Relaxed structures from a DFT study of Nb at the Σ11 (332)[1-10] symmetric tilt grain boundary in bcc Mo

They can include metastable forms and reference structures, such as a clean host or a free molecule. Learned potentials proposed many of the starting structures, and made any amorphous part.

A periodic cell (Mo151Nb), relaxed in r2SCAN with the first 24 atoms held:
152
Lattice="8.9117 5.225 0 -8.9117 5.225 0 0 0 25.9668" pbc="T T T"
Mo 0 1.098 0.653
Mo -4.456 6.323 0.653
Mo 0 6.323 0.653
Mo 4.456 6.323 0.653
Mo -6.684 4.911 0.96
Mo -2.228 4.911 0.96
Mo 2.228 4.911 0.96
Mo 6.684 4.911 0.96
Mo -4.456 3.46 1.868
Mo 0 3.46 1.868
Mo 4.456 3.46 1.868
Mo 0 8.685 1.868
Mo 0 0.848 24.099
Mo -4.456 6.073 24.099
Mo 0 6.073 24.099
Mo 4.456 6.073 24.099
Mo -2.228 2.299 25.007
Mo 2.228 2.299 25.007
Mo -2.228 7.524 25.007
Mo 2.228 7.524 25.007
Mo -4.456 3.711 25.314
Mo 0 3.711 25.314
Mo 4.456 3.711 25.314
Mo 0 8.936 25.314
Mo -2.229 2.027 2.452
Mo 2.228 2.027 2.454
Mo -2.229 7.251 2.453
Mo 2.227 7.252 2.454
Mo 0.001 0.583 3.148
Mo -4.455 5.807 3.149
Mo 0.001 5.808 3.149
Mo 4.457 5.807 3.148
Mo -6.683 4.396 3.782
Mo -2.227 4.396 3.784
Mo 2.228 4.396 3.783
Mo 6.685 4.397 3.783
Mo -4.455 2.964 4.492
Mo 0 2.963 4.492
Mo 4.458 2.964 4.493
Mo -0.001 8.189 4.493
Mo -2.225 1.538 5.14
Mo 2.231 1.54 5.14
Mo -2.225 6.765 5.142
Mo 2.231 6.765 5.14
Mo 0.003 0.107 5.817
Mo -4.455 5.334 5.817
Mo 0.003 5.334 5.817
Mo 4.457 5.332 5.817
Mo -2.225 3.908 6.49
Mo 2.231 3.905 6.487
Mo -2.225 9.13 6.493
Mo 2.23 9.129 6.487
Mo 0.001 2.48 7.16
Mo -4.45 7.703 7.163
Mo 0.003 7.703 7.164
Mo 4.464 7.704 7.16
Mo -6.68 6.271 7.841
Mo -2.225 6.272 7.841
Mo 2.232 6.271 7.841
Mo 6.687 6.271 7.84
Mo -4.452 4.848 8.485
Mo 0.008 4.848 8.485
Mo 4.464 4.847 8.484
Mo 0.003 10.072 8.484
Mo -2.222 3.421 9.197
Mo 2.23 3.411 9.187
Mo -2.223 8.642 9.203
Mo 2.237 8.636 9.187
Mo -0.001 2.006 9.831
Mo -4.438 7.231 9.838
Mo -0.007 7.23 9.838
Mo 4.468 7.231 9.831
Mo -6.693 5.781 10.512
Mo -2.222 5.761 10.545
Mo 2.249 5.781 10.513
Mo 6.69 5.774 10.538
Mo -4.451 4.344 11.097
Mo 0.009 4.344 11.097
Mo 4.442 4.355 11.096
Mo 0.026 9.58 11.095
Mo -2.222 2.901 12.047
Mo 2.217 2.923 12.016
Mo 2.249 8.148 12.013
Nb -2.224 8.106 12.235
Mo 0.002 1.503 12.334
Mo -4.53 6.696 12.326
Mo 0.082 6.697 12.327
Mo 4.464 6.729 12.334
Mo -4.45 4.142 13.633
Mo -0.007 4.142 13.633
Mo 4.443 4.162 13.623
Mo 0.014 9.387 13.622
Mo -6.687 5.558 13.973
Mo -2.227 5.557 13.976
Mo 2.234 5.557 13.971
Mo 6.685 5.587 13.993
Mo -4.437 7.024 14.834
Mo -0.02 7.024 14.835
Mo 0.001 1.796 14.852
Mo 4.453 7.021 14.852
Mo -2.228 3.219 15.447
Mo 2.23 3.209 15.44
Mo 2.225 8.434 15.441
Mo -2.227 8.445 15.459
Mo -4.456 4.658 16.135
Mo 0.002 4.658 16.134
Mo 4.455 4.658 16.137
Mo 0.002 9.882 16.137
Mo -6.681 6.066 16.77
Mo -2.229 6.066 16.777
Mo 2.223 6.066 16.77
Mo 6.683 6.069 16.777
Mo 0.002 2.271 17.48
Mo -4.455 7.495 17.476
Mo 0.001 7.495 17.478
Mo 4.455 7.496 17.48
Mo -2.228 3.693 18.131
Mo 2.228 3.693 18.129
Mo -2.229 8.918 18.129
Mo 2.227 8.918 18.129
Mo -4.456 5.119 18.806
Mo 0 5.119 18.806
Mo 4.455 5.119 18.806
Mo 0.001 10.344 18.806
Mo -2.228 1.319 19.478
Mo 2.228 1.319 19.477
Mo -2.228 6.544 19.478
Mo 2.227 6.543 19.478
Mo 4.454 2.742 20.148
Mo -0.001 7.968 20.149
Mo -4.457 2.743 20.151
Mo -0.001 2.743 20.15
Mo -6.684 4.169 20.828
Mo -2.228 4.17 20.828
Mo 2.228 4.169 20.828
Mo 6.684 4.17 20.828
Mo -0.002 0.366 21.475
Mo -4.458 5.591 21.475
Mo -0.001 5.591 21.475
Mo 4.454 5.591 21.475
Mo -2.227 1.796 22.184
Mo 2.229 1.796 22.183
Mo -2.228 7.021 22.184
Mo 2.228 7.021 22.184
Mo -4.457 3.203 22.819
Mo -0.001 3.203 22.819
Mo 4.455 3.203 22.82
Mo -0.001 8.427 22.82
Mo -6.685 4.648 23.514
Mo -2.229 4.649 23.514
Mo 2.227 4.648 23.514
Mo 6.683 4.648 23.514

A periodic cell (Mo151Nb), relaxed in r2SCAN with the first 24 atoms held:
152
Lattice="8.9117 5.225 0 -8.9117 5.225 0 0 0 25.9668" pbc="T T T"
Mo 0 1.098 0.653
Mo -4.456 6.323 0.653
Mo 0 6.323 0.653
Mo 4.456 6.323 0.653
Mo -6.684 4.911 0.96
Mo -2.228 4.911 0.96
Mo 2.228 4.911 0.96
Mo 6.684 4.911 0.96
Mo -4.456 3.46 1.868
Mo 0 3.46 1.868
Mo 4.456 3.46 1.868
Mo 0 8.685 1.868
Mo 0 0.848 24.099
Mo -4.456 6.073 24.099
Mo 0 6.073 24.099
Mo 4.456 6.073 24.099
Mo -2.228 2.299 25.007
Mo 2.228 2.299 25.007
Mo -2.228 7.524 25.007
Mo 2.228 7.524 25.007
Mo -4.456 3.711 25.314
Mo 0 3.711 25.314
Mo 4.456 3.711 25.314
Mo 0 8.936 25.314
Mo -2.229 7.245 2.447
Mo -2.229 2.02 2.451
Mo 2.227 2.02 2.451
Mo 2.227 7.245 2.451
Mo 0 0.576 3.15
Mo 4.456 5.8 3.149
Mo -4.454 5.801 3.151
Mo -0.001 5.802 3.152
Mo -6.684 4.387 3.781
Mo -2.227 4.387 3.786
Mo 2.23 4.387 3.781
Mo 6.685 4.385 3.785
Mo -4.455 2.953 4.491
Mo -0.002 2.953 4.491
Mo 4.459 2.951 4.491
Mo -0.004 8.177 4.49
Mo -2.226 1.525 5.142
Mo 2.231 1.526 5.14
Mo -2.226 6.748 5.148
Mo 2.23 6.751 5.14
Mo 0.002 0.094 5.815
Mo -4.458 5.315 5.816
Mo 0.006 5.316 5.816
Mo 4.457 5.318 5.815
Mo -2.226 3.89 6.488
Mo 2.23 3.885 6.486
Mo -2.225 9.116 6.489
Mo 2.228 9.111 6.485
Mo 0.003 2.458 7.158
Mo -4.448 7.683 7.156
Mo -0.001 7.683 7.156
Mo 4.46 7.683 7.157
Mo -6.683 6.246 7.841
Mo -2.226 6.246 7.835
Mo 2.233 6.246 7.841
Mo 6.686 6.254 7.844
Mo -4.445 4.825 8.488
Mo -0.003 4.825 8.489
Mo 4.466 4.826 8.483
Mo -0.002 10.052 8.483
Mo -2.224 3.369 9.212
Mo 2.246 3.378 9.171
Mo -2.224 8.614 9.204
Mo 2.219 8.603 9.17
Mo -0.007 1.972 9.822
Mo -4.448 7.198 9.821
Mo -0.001 7.199 9.821
Mo 4.47 7.195 9.823
Mo -6.692 5.76 10.524
Mo 2.244 5.76 10.524
Mo 6.687 5.725 10.583
Nb -2.225 5.697 10.671
Mo -4.522 4.28 11.066
Mo 0.075 4.28 11.066
Mo 4.457 4.301 11.059
Mo 0.009 9.526 11.057
Mo 2.23 2.906 12.046
Mo 2.234 8.13 12.048
Mo 0.021 1.469 12.317
Mo -4.501 6.707 12.316
Mo 0.045 6.707 12.315
Mo 4.435 6.694 12.317
Mo -2.225 2.833 12.464
Mo -2.226 8.071 12.52
Mo -4.417 4.213 13.602
Mo -0.04 4.214 13.601
Mo 4.47 4.207 13.602
Mo -0.015 9.432 13.601
Mo -6.684 5.604 14.012
Mo 2.227 5.603 14.01
Mo 6.683 5.66 14.042
Mo -2.228 5.67 14.068
Mo 0 1.86 14.814
Mo -4.463 7.086 14.822
Mo 0.004 7.085 14.82
Mo 4.452 7.087 14.815
Mo 2.222 3.264 15.421
Mo 2.229 8.489 15.421
Mo -2.229 3.26 15.458
Mo -2.229 8.493 15.456
Mo -4.457 4.701 16.136
Mo 0 4.7 16.136
Mo 4.455 4.703 16.136
Mo 0 9.927 16.136
Mo -6.688 6.108 16.771
Mo -2.23 6.111 16.777
Mo 2.226 6.108 16.771
Mo 6.682 6.111 16.776
Mo 0.002 2.311 17.47
Mo -4.46 7.538 17.471
Mo 0.002 7.537 17.471
Mo 4.452 7.537 17.47
Mo -2.23 3.728 18.135
Mo 2.227 3.732 18.125
Mo -2.23 8.953 18.134
Mo 2.227 8.957 18.125
Mo -4.456 5.152 18.806
Mo -0.002 5.152 18.806
Mo 4.456 5.152 18.806
Mo -0.002 10.377 18.807
Mo 2.225 1.348 19.475
Mo -2.23 1.351 19.478
Mo -2.23 6.577 19.479
Mo 2.225 6.573 19.476
Mo -4.462 2.768 20.147
Mo 0.001 2.769 20.147
Mo 4.45 2.768 20.147
Mo 0.002 7.994 20.147
Mo -6.685 4.191 20.825
Mo -2.23 4.193 20.83
Mo 2.227 4.191 20.825
Mo 6.682 4.194 20.829
Mo -0.003 0.384 21.475
Mo -4.459 5.609 21.474
Mo -0.003 5.608 21.475
Mo 4.453 5.609 21.474
Mo -2.228 1.812 22.181
Mo 2.227 1.81 22.182
Mo -2.228 7.037 22.181
Mo 2.227 7.035 22.182
Mo -4.459 3.214 22.819
Mo -0.001 3.213 22.819
Mo 4.453 3.214 22.818
Mo -0.001 8.437 22.818
Mo -6.685 4.656 23.512
Mo -2.23 4.656 23.513
Mo 2.227 4.656 23.513
Mo 6.682 4.656 23.513

A periodic cell (Mo151Nb), relaxed in r2SCAN with the first 24 atoms held:
152
Lattice="8.9117 5.225 0 -8.9117 5.225 0 0 0 25.9668" pbc="T T T"
Mo 0 1.098 0.653
Mo -4.456 6.323 0.653
Mo 0 6.323 0.653
Mo 4.456 6.323 0.653
Mo -6.684 4.911 0.96
Mo -2.228 4.911 0.96
Mo 2.228 4.911 0.96
Mo 6.684 4.911 0.96
Mo -4.456 3.46 1.868
Mo 0 3.46 1.868
Mo 4.456 3.46 1.868
Mo 0 8.685 1.868
Mo 0 0.848 24.099
Mo -4.456 6.073 24.099
Mo 0 6.073 24.099
Mo 4.456 6.073 24.099
Mo -2.228 2.299 25.007
Mo 2.228 2.299 25.007
Mo -2.228 7.524 25.007
Mo 2.228 7.524 25.007
Mo -4.456 3.711 25.314
Mo 0 3.711 25.314
Mo 4.456 3.711 25.314
Mo 0 8.936 25.314
Mo -2.228 2.029 2.454
Mo 2.227 2.03 2.453
Mo -2.228 7.256 2.454
Mo 2.228 7.255 2.453
Mo 0 0.586 3.148
Mo -4.455 5.812 3.148
Mo 0.001 5.812 3.148
Mo 4.457 5.811 3.148
Mo -6.683 4.402 3.783
Mo -2.227 4.404 3.784
Mo 2.229 4.402 3.783
Mo 6.684 4.402 3.788
Mo -4.454 2.973 4.492
Mo 0 2.972 4.492
Mo 4.454 2.97 4.49
Mo 0.004 8.194 4.49
Mo 2.229 1.547 5.139
Mo -2.225 1.551 5.138
Mo -2.225 6.774 5.137
Mo 2.234 6.772 5.139
Mo 0.004 0.12 5.816
Mo -4.457 5.343 5.817
Mo 0.006 5.343 5.817
Mo 4.457 5.345 5.816
Mo -6.677 3.915 6.488
Mo -2.224 3.925 6.49
Mo 2.229 3.914 6.488
Mo 6.687 3.922 6.473
Mo 0.003 2.495 7.161
Mo -4.454 7.716 7.162
Mo 0.008 7.716 7.161
Mo 4.463 7.72 7.161
Mo -6.684 6.283 7.838
Mo -2.224 6.273 7.834
Mo 2.237 6.283 7.838
Mo 6.688 6.296 7.838
Mo -4.45 4.861 8.49
Mo 0.007 4.862 8.49
Mo 4.448 4.872 8.487
Mo 0.02 10.097 8.488
Mo -2.221 3.432 9.2
Mo 2.23 3.431 9.197
Nb -2.221 8.662 9.211
Mo 2.24 8.656 9.197
Mo 0.007 2.024 9.836
Mo -4.468 7.237 9.843
Mo 0.025 7.237 9.843
Mo 4.461 7.249 9.837
Mo -6.669 5.807 10.528
Mo -2.221 5.795 10.545
Mo 2.228 5.807 10.528
Mo 6.691 5.825 10.556
Mo -4.447 4.366 11.117
Mo 0.007 4.366 11.116
Mo 4.452 4.375 11.123
Mo 0.02 9.6 11.123
Mo -2.223 2.911 12.029
Mo 2.23 2.928 12.029
Mo 2.235 8.152 12.028
Mo -2.224 8.128 12.068
Mo 0.018 1.509 12.338
Mo -4.459 6.729 12.341
Mo 0.013 6.729 12.341
Mo 4.447 6.734 12.338
Mo -4.456 4.124 13.64
Mo -0.007 4.125 13.639
Mo 4.455 4.128 13.642
Mo -0.007 9.353 13.642
Mo -6.687 5.539 13.951
Mo -2.23 5.544 13.959
Mo 2.227 5.539 13.951
Mo 6.682 5.549 13.956
Mo -0.006 1.768 14.857
Mo -4.458 6.993 14.855
Mo -0.006 6.993 14.855
Mo 4.453 6.993 14.858
Mo -2.231 3.195 15.445
Mo 2.224 3.195 15.441
Mo -2.231 8.421 15.446
Mo 2.225 8.42 15.441
Mo -4.458 4.641 16.136
Mo -0.002 4.641 16.136
Mo 4.453 4.641 16.137
Mo -0.001 9.866 16.137
Mo -6.688 6.051 16.771
Mo -2.232 6.05 16.773
Mo 2.223 6.051 16.772
Mo 6.68 6.05 16.774
Mo -0.002 2.256 17.481
Mo -4.458 7.481 17.481
Mo -0.002 7.481 17.481
Mo 4.454 7.481 17.481
Mo -2.231 3.679 18.13
Mo 2.225 3.679 18.129
Mo -2.231 8.904 18.13
Mo 2.225 8.904 18.129
Mo -4.458 5.107 18.805
Mo -0.002 5.107 18.806
Mo 4.453 5.107 18.806
Mo -0.002 10.332 18.806
Mo -2.23 1.308 19.478
Mo 2.226 1.308 19.478
Mo -2.23 6.533 19.479
Mo 2.226 6.533 19.478
Mo -4.458 2.734 20.151
Mo -0.002 2.734 20.151
Mo 4.453 2.734 20.15
Mo -0.002 7.959 20.151
Mo -6.685 4.162 20.828
Mo -2.229 4.163 20.828
Mo 2.227 4.162 20.828
Mo 6.683 4.163 20.828
Mo -0.003 0.36 21.475
Mo -4.459 5.585 21.476
Mo -0.002 5.585 21.476
Mo 4.453 5.585 21.475
Mo -2.228 1.791 22.184
Mo 2.228 1.791 22.184
Mo -2.228 7.016 22.184
Mo 2.228 7.016 22.184
Mo -4.458 3.2 22.819
Mo -0.002 3.199 22.819
Mo 4.454 3.2 22.82
Mo -0.002 8.425 22.82
Mo -6.685 4.646 23.514
Mo -2.229 4.646 23.514
Mo 2.227 4.646 23.514
Mo 6.683 4.646 23.514

A periodic cell (Mo151Nb), relaxed in r2SCAN with the first 24 atoms held:
152
Lattice="8.9117 5.225 0 -8.9117 5.225 0 0 0 25.9668" pbc="T T T"
Mo 0 1.098 0.653
Mo -4.456 6.323 0.653
Mo 0 6.323 0.653
Mo 4.456 6.323 0.653
Mo -6.684 4.911 0.96
Mo -2.228 4.911 0.96
Mo 2.228 4.911 0.96
Mo 6.684 4.911 0.96
Mo -4.456 3.46 1.868
Mo 0 3.46 1.868
Mo 4.456 3.46 1.868
Mo 0 8.685 1.868
Mo 0 0.848 24.099
Mo -4.456 6.073 24.099
Mo 0 6.073 24.099
Mo 4.456 6.073 24.099
Mo -2.228 2.299 25.007
Mo 2.228 2.299 25.007
Mo -2.228 7.524 25.007
Mo 2.228 7.524 25.007
Mo -4.456 3.711 25.314
Mo 0 3.711 25.314
Mo 4.456 3.711 25.314
Mo 0 8.936 25.314
Mo -2.229 2.032 2.452
Mo 2.228 2.032 2.454
Mo -2.229 7.257 2.454
Mo 2.228 7.256 2.453
Mo 0 0.588 3.148
Mo -4.455 5.813 3.148
Mo 0.001 5.814 3.148
Mo 4.456 5.813 3.148
Mo -6.684 4.406 3.782
Mo -2.227 4.405 3.782
Mo 2.229 4.405 3.782
Mo 6.684 4.405 3.783
Mo -4.455 2.975 4.492
Mo 0 2.974 4.491
Mo 4.457 2.974 4.493
Mo 0.001 8.198 4.491
Mo -2.226 1.553 5.139
Mo 2.229 1.552 5.138
Mo -2.223 6.776 5.138
Mo 2.233 6.779 5.139
Mo 0 0.121 5.816
Mo -4.454 5.347 5.815
Mo 0.005 5.346 5.816
Mo 4.458 5.348 5.816
Mo -6.684 3.923 6.486
Mo -2.22 3.923 6.487
Mo 2.231 3.925 6.486
Mo 6.688 3.925 6.487
Mo -4.45 7.724 7.149
Mo 0.002 2.495 7.16
Mo 0.008 7.72 7.16
Mo 4.461 7.728 7.164
Mo -6.685 6.292 7.835
Mo -2.218 6.292 7.835
Mo 2.233 6.299 7.838
Mo 6.687 6.299 7.838
Mo -4.449 4.853 8.479
Mo 0.011 4.869 8.488
Mo 4.463 4.878 8.49
Mo 0.002 10.093 8.488
Mo -2.22 3.439 9.197
Mo 2.216 3.453 9.191
Mo -2.203 8.678 9.191
Mo 2.234 8.664 9.197
Mo 0.003 2.031 9.836
Nb -4.449 7.256 9.84
Mo 0.009 7.256 9.836
Mo 4.462 7.259 9.835
Mo -6.689 5.8 10.534
Mo -2.208 5.801 10.534
Mo 2.233 5.818 10.531
Mo 6.695 5.818 10.53
Mo -4.448 4.383 11.124
Mo 0.004 4.388 11.118
Mo 4.464 4.407 11.125
Mo 0.013 9.613 11.118
Mo -2.223 2.931 12.022
Mo 2.232 2.94 12.022
Mo -2.223 8.166 12.021
Mo 2.233 8.155 12.021
Mo 0.004 1.522 12.337
Mo 0.007 6.747 12.338
Mo 4.462 6.741 12.336
Mo -4.45 6.752 12.367
Mo -4.459 4.116 13.645
Mo -0.004 4.124 13.637
Mo 4.452 4.116 13.644
Mo -0.003 9.348 13.638
Mo -6.685 5.532 13.946
Mo -2.229 5.533 13.947
Mo 2.229 5.533 13.942
Mo 6.681 5.533 13.942
Mo -0.004 1.758 14.859
Mo -4.46 6.975 14.874
Mo -0.004 6.983 14.86
Mo 4.452 6.981 14.861
Mo -2.23 3.186 15.441
Mo 2.225 3.186 15.442
Mo -2.231 8.411 15.442
Mo 2.224 8.41 15.441
Mo -4.458 4.63 16.139
Mo -0.001 4.633 16.135
Mo 4.454 4.632 16.137
Mo -0.002 9.858 16.135
Mo -6.689 6.041 16.774
Mo -2.23 6.042 16.774
Mo 2.224 6.042 16.772
Mo 6.68 6.042 16.772
Mo -0.001 2.248 17.48
Mo -4.457 7.474 17.487
Mo -0.001 7.473 17.481
Mo 4.454 7.473 17.481
Mo -2.23 3.672 18.129
Mo 2.224 3.672 18.129
Mo -2.23 8.897 18.129
Mo 2.224 8.897 18.129
Mo -4.458 5.1 18.807
Mo -0.001 5.101 18.806
Mo 4.454 5.102 18.806
Mo -0.002 10.326 18.805
Mo -6.686 6.527 19.479
Mo -2.229 6.527 19.479
Mo 2.226 6.527 19.478
Mo 6.682 6.527 19.478
Mo -4.458 2.729 20.151
Mo -0.002 2.729 20.151
Mo 4.454 2.729 20.151
Mo -0.002 7.954 20.151
Mo -6.685 4.158 20.828
Mo -2.229 4.158 20.828
Mo 2.227 4.158 20.828
Mo 6.683 4.158 20.828
Mo -0.003 0.357 21.476
Mo -4.458 5.582 21.476
Mo -0.002 5.582 21.476
Mo 4.454 5.582 21.476
Mo -2.228 1.788 22.184
Mo 2.228 1.788 22.184
Mo -2.228 7.013 22.184
Mo 2.228 7.013 22.184
Mo -4.457 3.197 22.819
Mo -0.001 3.197 22.819
Mo 4.454 3.197 22.819
Mo -0.001 8.422 22.819
Mo -6.685 4.643 23.515
Mo -2.229 4.644 23.515
Mo 2.227 4.643 23.514
Mo 6.683 4.644 23.514

A periodic cell (Mo151Nb), relaxed in r2SCAN with the first 24 atoms held:
152
Lattice="8.9117 5.225 0 -8.9117 5.225 0 0 0 25.9668" pbc="T T T"
Mo 0 1.098 0.653
Mo -4.456 6.323 0.653
Mo 0 6.323 0.653
Mo 4.456 6.323 0.653
Mo -6.684 4.911 0.96
Mo -2.228 4.911 0.96
Mo 2.228 4.911 0.96
Mo 6.684 4.911 0.96
Mo -4.456 3.46 1.868
Mo 0 3.46 1.868
Mo 4.456 3.46 1.868
Mo 0 8.685 1.868
Mo 0 0.848 24.099
Mo -4.456 6.073 24.099
Mo 0 6.073 24.099
Mo 4.456 6.073 24.099
Mo -2.228 2.299 25.007
Mo 2.228 2.299 25.007
Mo -2.228 7.524 25.007
Mo 2.228 7.524 25.007
Mo -4.456 3.711 25.314
Mo 0 3.711 25.314
Mo 4.456 3.711 25.314
Mo 0 8.936 25.314
Mo -2.229 2.034 2.454
Mo 2.227 2.034 2.453
Mo -2.228 7.259 2.453
Mo 2.228 7.259 2.454
Mo 0 0.591 3.147
Mo -4.455 5.816 3.147
Mo 0 5.816 3.147
Mo 4.456 5.816 3.147
Mo -6.684 4.41 3.782
Mo -2.228 4.41 3.782
Mo 2.228 4.41 3.784
Mo 6.684 4.41 3.784
Mo -4.456 2.979 4.491
Mo 0.001 2.979 4.491
Mo 4.456 2.98 4.492
Mo 0 8.204 4.491
Mo -2.226 1.558 5.138
Mo 2.23 1.559 5.138
Mo -2.225 6.784 5.138
Mo 2.231 6.783 5.138
Mo 0.002 0.13 5.816
Mo -4.454 5.355 5.818
Mo 0.001 5.355 5.817
Mo 4.458 5.355 5.819
Mo -6.679 3.933 6.487
Mo -2.226 3.933 6.487
Mo 2.231 3.931 6.488
Mo 6.687 3.931 6.488
Mo 0.003 2.506 7.159
Mo -4.451 7.732 7.161
Mo 0.006 7.731 7.159
Mo 4.46 7.731 7.161
Mo -6.683 6.306 7.835
Mo -2.222 6.306 7.835
Mo 2.233 6.307 7.834
Mo 6.687 6.307 7.835
Mo -4.45 4.887 8.488
Mo 0.003 4.879 8.483
Mo 4.462 4.884 8.486
Mo 0.009 10.104 8.483
Mo -2.222 3.457 9.189
Mo 2.231 3.454 9.194
Mo -2.218 8.678 9.195
Mo 2.235 8.682 9.189
Mo 0.002 2.039 9.829
Mo -4.45 7.261 9.829
Mo 0.01 7.265 9.829
Mo 4.461 7.275 9.842
Mo -6.677 5.824 10.523
Mo -2.22 5.824 10.523
Mo 2.212 5.847 10.517
Mo 6.714 5.847 10.517
Mo -4.448 4.408 11.115
Mo 0.002 4.399 11.118
Mo 0.013 9.623 11.118
Nb 4.463 4.413 11.158
Mo 2.214 2.932 12.002
Mo -2.216 2.956 12.001
Mo -2.206 8.157 12.002
Mo 2.224 8.181 12.001
Mo 0.009 1.525 12.335
Mo -4.45 6.748 12.343
Mo 0.002 6.75 12.336
Mo 4.461 6.798 12.358
Mo -4.459 4.102 13.636
Mo -0.001 4.113 13.635
Mo -0.006 9.338 13.635
Mo 4.452 4.09 13.694
Mo -6.688 5.514 13.938
Mo -2.226 5.514 13.937
Mo 2.24 5.513 13.899
Mo 6.669 5.513 13.9
Mo -0.005 1.742 14.862
Mo -4.46 6.946 14.875
Mo -0.003 6.967 14.862
Mo 4.452 6.961 14.884
Mo -2.231 3.169 15.437
Mo 2.219 3.168 15.441
Mo -2.225 8.393 15.441
Mo 2.226 8.394 15.437
Mo -4.458 4.617 16.139
Mo 0 4.621 16.131
Mo 4.454 4.617 16.146
Mo -0.003 9.846 16.131
Mo -6.69 6.027 16.773
Mo -2.229 6.027 16.773
Mo 2.221 6.028 16.772
Mo 6.683 6.028 16.772
Mo -0.002 2.236 17.48
Mo -4.457 7.458 17.484
Mo 0 7.462 17.48
Mo 4.455 7.459 17.483
Mo -2.229 3.66 18.127
Mo 2.223 3.659 18.128
Mo -2.229 8.884 18.128
Mo 2.224 8.884 18.127
Mo -4.458 5.09 18.806
Mo -0.002 5.091 18.805
Mo 4.454 5.09 18.809
Mo -0.002 10.316 18.805
Mo -6.686 6.518 19.479
Mo -2.229 6.518 19.478
Mo 2.225 6.518 19.479
Mo 6.683 6.518 19.478
Mo -4.458 2.721 20.152
Mo -0.002 2.721 20.151
Mo 4.454 2.72 20.152
Mo -0.002 7.946 20.151
Mo -6.685 4.151 20.827
Mo -2.229 4.151 20.827
Mo 2.227 4.151 20.828
Mo 6.684 4.151 20.827
Mo -0.003 0.351 21.476
Mo -4.458 5.576 21.477
Mo -0.002 5.576 21.476
Mo 4.454 5.576 21.476
Mo -2.228 1.783 22.184
Mo 2.228 1.783 22.184
Mo -2.228 7.008 22.184
Mo 2.228 7.008 22.184
Mo -4.458 3.194 22.819
Mo -0.002 3.194 22.819
Mo 4.454 3.194 22.819
Mo -0.001 8.419 22.819
Mo -6.685 4.641 23.515
Mo -2.229 4.641 23.515
Mo 2.227 4.64 23.514
Mo 6.683 4.64 23.514
